Relaxed structures from a DFT study of Al(CH3)3Br adsorbed on Al/Sc-terminated Al3Sc(111)

They can include metastable forms and reference structures, such as a clean host or a free molecule. Learned potentials proposed many of the starting structures, and made any amorphous part.

A slab (Al49BrC3H9Sc16), relaxed in rev-vdW-DF2 with the first 32 atoms held:
78
Lattice="11.5808 0 0 -5.7904 10.0292 0 0 0 27.5" pbc="T T F"
Sc 0 0 6
Al 2.895 0 6
Sc 5.79 0 6
Al 8.686 0 6
Al -1.448 2.507 6
Al 1.448 2.507 6
Al 4.343 2.507 6
Al 7.238 2.507 6
Sc -2.895 5.015 6
Al 0 5.015 6
Sc 2.895 5.015 6
Al 5.79 5.015 6
Al -4.343 7.522 6
Al -1.448 7.522 6
Al 1.448 7.522 6
Al 4.343 7.522 6
Al 1.448 0.836 8.364
Al 4.343 0.836 8.364
Al 7.238 0.836 8.364
Al 10.133 0.836 8.364
Sc 0 3.343 8.364
Al 2.895 3.343 8.364
Sc 5.79 3.343 8.364
Al 8.686 3.343 8.364
Al -1.448 5.85 8.364
Al 1.448 5.85 8.364
Al 4.343 5.85 8.364
Al 7.238 5.85 8.364
Sc -2.895 8.358 8.364
Al 0 8.358 8.364
Sc 2.895 8.358 8.364
Al 5.79 8.358 8.364
Sc 2.894 1.667 10.706
Sc 8.679 1.673 10.724
Al -1.448 4.162 10.734
Sc 0.016 6.679 10.746
Sc 5.806 6.693 10.697
Al 1.438 9.222 10.736
Al -0.001 1.719 10.774
Al 5.781 1.707 10.795
Al 1.442 4.16 10.772
Al 4.349 4.18 10.796
Al 7.195 4.161 10.77
Al -2.889 6.725 10.767
Al 2.91 6.713 10.796
Al -4.304 9.178 10.763
Al -1.459 9.185 10.785
Al 4.319 9.181 10.765
Sc 0.011 0.008 13.048
Sc 8.663 5.008 13.049
Al -0.1 4.912 13.115
Al 1.466 7.627 13.113
Sc 5.783 0.015 13.193
Al 1.431 2.497 13.233
Al 4.344 2.544 13.233
Al 7.213 2.542 13.245
Sc 2.863 5.043 13.186
Al 5.775 5.005 13.237
Al -4.315 7.548 13.249
Al -1.475 7.507 13.192
Al 4.395 7.562 13.178
Al -2.923 10.002 13.204
Al 2.916 9.993 13.192
Al 10.129 2.51 13.268
H 0.994 9.69 15.342
Br 1.747 6.174 15.44
H -0.852 9.563 15.36
C 0.077 9.633 15.966
H -1.843 6.708 16.192
H 5.818 0.54 16.545
Al 0.205 8 17.12
C -1.38 6.838 17.186
H -1.151 5.835 17.579
H -2.155 7.276 17.84
H 2.543 8.435 18.138
C 1.592 8.021 18.509
H 1.798 7.02 18.916
H 1.276 8.655 19.354

A slab (Al49BrC3H9Sc16), relaxed in rev-vdW-DF2 with the first 32 atoms held:
78
Lattice="11.5808 0 0 -5.7904 10.0292 0 0 0 27.5" pbc="T T F"
Sc 0 0 6
Al 2.895 0 6
Sc 5.79 0 6
Al 8.686 0 6
Al -1.448 2.507 6
Al 1.448 2.507 6
Al 4.343 2.507 6
Al 7.238 2.507 6
Sc -2.895 5.015 6
Al 0 5.015 6
Sc 2.895 5.015 6
Al 5.79 5.015 6
Al -4.343 7.522 6
Al -1.448 7.522 6
Al 1.448 7.522 6
Al 4.343 7.522 6
Al 1.448 0.836 8.364
Al 4.343 0.836 8.364
Al 7.238 0.836 8.364
Al 10.133 0.836 8.364
Sc 0 3.343 8.364
Al 2.895 3.343 8.364
Sc 5.79 3.343 8.364
Al 8.686 3.343 8.364
Al -1.448 5.85 8.364
Al 1.448 5.85 8.364
Al 4.343 5.85 8.364
Al 7.238 5.85 8.364
Sc -2.895 8.358 8.364
Al 0 8.358 8.364
Sc 2.895 8.358 8.364
Al 5.79 8.358 8.364
Sc 2.887 1.674 10.709
Al 7.212 4.181 10.736
Sc -0.013 6.671 10.702
Sc 5.789 6.69 10.717
Al 4.363 9.184 10.735
Al -0.004 1.684 10.785
Al 5.773 1.688 10.779
Sc 8.667 1.659 10.753
Al -1.428 4.157 10.76
Al 1.407 4.151 10.77
Al 4.375 4.159 10.77
Al -2.898 6.734 10.766
Al 2.888 6.716 10.766
Al -4.321 9.189 10.788
Al -1.462 9.187 10.806
Al 1.45 9.168 10.785
Sc -2.894 5.04 13.042
Al 7.201 2.646 13.131
Sc 2.892 4.999 13.051
Al 2.955 9.93 13.096
Sc 5.826 0.007 13.194
Al 1.438 2.528 13.236
Al 4.346 2.535 13.22
Al -1.449 2.556 13.181
Al -4.301 7.536 13.211
Al -1.455 7.531 13.25
Al 1.459 7.474 13.166
Al 4.3 7.505 13.189
Sc -5.789 10.026 13.197
Al -2.887 10.011 13.239
Al -0.006 4.979 13.257
Al 5.776 5.018 13.268
H 10.855 0.833 15.298
Br 7.351 0.514 15.438
H 5.575 9.085 15.373
C 5.321 9.999 15.952
H 3.12 7.25 16.191
H 0.42 0.265 16.53
Al 3.723 9.603 17.101
C 3.141 7.726 17.186
H 2.139 7.616 17.629
H 3.839 7.135 17.806
H 9.208 1.932 18.123
C 9.116 0.899 18.494
H 8.106 0.782 18.914
H 9.828 0.796 19.332

A slab (Al49BrC3H9Sc16), relaxed in rev-vdW-DF2 with the first 32 atoms held:
78
Lattice="11.5808 0 0 -5.7904 10.0292 0 0 0 27.5" pbc="T T F"
Sc 0 0 6
Al 2.895 0 6
Sc 5.79 0 6
Al 8.686 0 6
Al -1.448 2.507 6
Al 1.448 2.507 6
Al 4.343 2.507 6
Al 7.238 2.507 6
Sc -2.895 5.015 6
Al 0 5.015 6
Sc 2.895 5.015 6
Al 5.79 5.015 6
Al -4.343 7.522 6
Al -1.448 7.522 6
Al 1.448 7.522 6
Al 4.343 7.522 6
Al 1.448 0.836 8.364
Al 4.343 0.836 8.364
Al 7.238 0.836 8.364
Al 10.133 0.836 8.364
Sc 0 3.343 8.364
Al 2.895 3.343 8.364
Sc 5.79 3.343 8.364
Al 8.686 3.343 8.364
Al -1.448 5.85 8.364
Al 1.448 5.85 8.364
Al 4.343 5.85 8.364
Al 7.238 5.85 8.364
Sc -2.895 8.358 8.364
Al 0 8.358 8.364
Sc 2.895 8.358 8.364
Al 5.79 8.358 8.364
Sc 2.874 1.673 10.699
Al 7.236 4.2 10.737
Sc -0.004 6.68 10.712
Sc 5.791 6.689 10.721
Al 4.335 9.175 10.732
Al -0.011 1.709 10.766
Al 5.768 1.697 10.794
Sc 8.665 1.663 10.751
Al -1.446 4.173 10.782
Al 1.403 4.16 10.771
Al 4.357 4.166 10.761
Al -2.889 6.717 10.791
Al 2.892 6.735 10.777
Al -4.308 9.176 10.761
Al -1.462 9.189 10.804
Al 1.446 9.177 10.773
Sc -5.768 10.021 13.045
Al 7.2 2.611 13.106
Sc 2.881 5.019 13.054
Al 2.992 9.922 13.119
Sc 5.818 0.028 13.19
Al -1.417 2.491 13.184
Al 4.3 2.546 13.169
Sc -2.899 5.021 13.19
Al 0.004 4.984 13.228
Al 5.75 4.973 13.181
Al -1.451 7.542 13.249
Al 1.47 7.525 13.219
Al -4.31 7.567 13.212
Al -2.891 10.017 13.237
Al 1.422 2.521 13.263
Al 4.352 7.511 13.283
H 9.082 4.013 15.324
Br 7.035 1.075 15.432
H 7.747 5.292 15.365
C 8.423 4.643 15.962
H 4.955 4.045 16.2
H -2.496 5.298 16.551
Al 7.305 3.427 17.101
C 5.383 3.833 17.195
H 4.799 3.011 17.638
H 5.207 4.729 17.814
H 9.217 1.993 18.093
C 8.275 2.415 18.477
H 7.681 1.587 18.891
H 8.542 3.075 19.32

A slab (Al49BrC3H9Sc16), relaxed in rev-vdW-DF2 with the first 32 atoms held:
78
Lattice="11.5808 0 0 -5.7904 10.0292 0 0 0 27.5" pbc="T T F"
Sc 0 0 6
Al 2.895 0 6
Sc 5.79 0 6
Al 8.686 0 6
Al -1.448 2.507 6
Al 1.448 2.507 6
Al 4.343 2.507 6
Al 7.238 2.507 6
Sc -2.895 5.015 6
Al 0 5.015 6
Sc 2.895 5.015 6
Al 5.79 5.015 6
Al -4.343 7.522 6
Al -1.448 7.522 6
Al 1.448 7.522 6
Al 4.343 7.522 6
Al 1.448 0.836 8.364
Al 4.343 0.836 8.364
Al 7.238 0.836 8.364
Al 10.133 0.836 8.364
Sc 0 3.343 8.364
Al 2.895 3.343 8.364
Sc 5.79 3.343 8.364
Al 8.686 3.343 8.364
Al -1.448 5.85 8.364
Al 1.448 5.85 8.364
Al 4.343 5.85 8.364
Al 7.238 5.85 8.364
Sc -2.895 8.358 8.364
Al 0 8.358 8.364
Sc 2.895 8.358 8.364
Al 5.79 8.358 8.364
Sc 8.677 1.675 10.709
Al 1.422 4.181 10.736
Sc -0.001 6.69 10.717
Sc 5.777 6.671 10.702
Al -1.428 9.184 10.735
Al -0.018 1.688 10.78
Sc 2.876 1.66 10.753
Al 5.786 1.684 10.785
Al -1.415 4.16 10.77
Al 4.362 4.157 10.76
Al 7.197 4.152 10.77
Al -2.903 6.717 10.767
Al 2.893 6.734 10.766
Al -4.341 9.168 10.785
Al 1.47 9.189 10.788
Al 4.328 9.187 10.806
Sc 2.896 5.04 13.042
Al 1.412 2.647 13.132
Sc 8.682 5 13.051
Al -2.836 9.929 13.093
Sc 0.036 0.008 13.193
Al -1.445 2.536 13.219
Al 7.228 2.528 13.236
Al 4.341 2.557 13.181
Al -1.49 7.504 13.191
Al 1.489 7.536 13.212
Al 4.335 7.531 13.25
Al 7.249 7.475 13.169
Sc 0.001 10.026 13.197
Al 2.903 10.012 13.239
Al -0.014 5.017 13.268
Al 5.784 4.979 13.257
H 5.078 0.844 15.301
Br 1.554 0.532 15.437
H -0.231 9.088 15.372
C -0.47 10.005 15.953
H -2.698 7.282 16.215
H 6.215 0.254 16.532
Al -2.072 9.634 17.104
C -2.667 7.763 17.208
H -3.667 7.662 17.657
H -1.97 7.17 17.826
H 3.433 1.98 18.09
C 3.333 0.954 18.478
H 2.321 0.854 18.9
H 4.043 0.86 19.317

A slab (Al49BrC3H9Sc16), relaxed in rev-vdW-DF2 with the first 32 atoms held:
78
Lattice="11.5808 0 0 -5.7904 10.0292 0 0 0 27.5" pbc="T T F"
Sc 0 0 6
Al 2.895 0 6
Sc 5.79 0 6
Al 8.686 0 6
Al -1.448 2.507 6
Al 1.448 2.507 6
Al 4.343 2.507 6
Al 7.238 2.507 6
Sc -2.895 5.015 6
Al 0 5.015 6
Sc 2.895 5.015 6
Al 5.79 5.015 6
Al -4.343 7.522 6
Al -1.448 7.522 6
Al 1.448 7.522 6
Al 4.343 7.522 6
Al 1.448 0.836 8.364
Al 4.343 0.836 8.364
Al 7.238 0.836 8.364
Al 10.133 0.836 8.364
Sc 0 3.343 8.364
Al 2.895 3.343 8.364
Sc 5.79 3.343 8.364
Al 8.686 3.343 8.364
Al -1.448 5.85 8.364
Al 1.448 5.85 8.364
Al 4.343 5.85 8.364
Al 7.238 5.85 8.364
Sc -2.895 8.358 8.364
Al 0 8.358 8.364
Sc 2.895 8.358 8.364
Al 5.79 8.358 8.364
Sc 2.898 1.676 10.708
Al -1.432 4.186 10.732
Sc -0.004 6.691 10.721
Sc 5.794 6.67 10.696
Al 1.417 9.188 10.734
Al 0.013 1.685 10.774
Al 5.79 1.688 10.788
Sc 8.698 1.661 10.752
Al 1.407 4.156 10.776
Al 4.375 4.153 10.765
Al 7.207 4.154 10.767
Al -2.902 6.733 10.767
Al 2.897 6.713 10.765
Al -4.339 9.188 10.799
Al -1.482 9.186 10.794
Al 4.329 9.166 10.793
Sc -2.899 5.039 13.043
Al -1.409 2.647 13.12
Sc 2.897 5 13.052
Al 2.822 9.948 13.102
Sc 11.541 0.009 13.191
Al 1.448 2.526 13.236
Al 4.355 2.538 13.225
Al 7.24 2.548 13.194
Al 5.782 4.98 13.249
Al -4.342 7.54 13.239
Al -1.495 7.525 13.224
Al 1.498 7.518 13.179
Al 4.339 7.459 13.183
Al -2.922 10.011 13.24
Sc -0.009 10.025 13.198
Al -0.001 5.018 13.27
H 6.466 0.839 15.32
Br 9.998 0.504 15.437
H 0.233 9.071 15.358
C 0.449 9.983 15.955
H 2.683 7.269 16.237
H 5.335 0.2 16.533
Al 2.05 9.623 17.111
C 2.639 7.751 17.229
H 3.633 7.649 17.691
H 1.933 7.16 17.839
H 8.124 1.977 18.076
C 8.224 0.955 18.474
H 9.236 0.858 18.897
H 7.513 0.868 19.313
